Relaxed surfaces of MnCuS2 (R3m)

Miller indices refer to the conventional cell with roughly a = 3.6 Å, c = 18.0 Å. A slab's termination, or an adsorbate's site, needn't be the most stable one. Unless it was free, the lattice is the bulk crystal's, which may come from another functional.

A (10-17) slab (6 Cu, 6 Mn and 12 S atoms, net moment 24.6 μB), relaxed in r2SCAN with the first 10 atoms held:
24
Lattice="3.599 0 0 -1.7995 9.4774 0 0 0 26.2311" pbc="T T F"
Mn 0 4.767 11.137
Cu 1.799 8.863 11.097
S 1.799 3.18 11.416
S 0 8.974 12.584
Cu 1.799 1.777 13.095
Mn 1.799 7.159 13.136
S 0 5.572 13.415
S 0 1.888 14.582
Mn 1.799 0.073 15.134
Cu 0 4.169 15.094
S 0 7.435 7.091
Mn 1.799 8.133 8.327
S 0 3.799 8.474
Cu 0 5.997 8.796
Mn 1.799 2.4 9.159
S 0 0.779 9.336
S 1.799 6.594 10.33
S 1.799 7.902 15.556
S 1.799 4.029 16.711
Mn 0 2.317 17.019
Cu 0 7.968 17.198
S 1.799 0.804 17.518
Cu 1.799 5.77 18.083
S 0 6.651 18.931
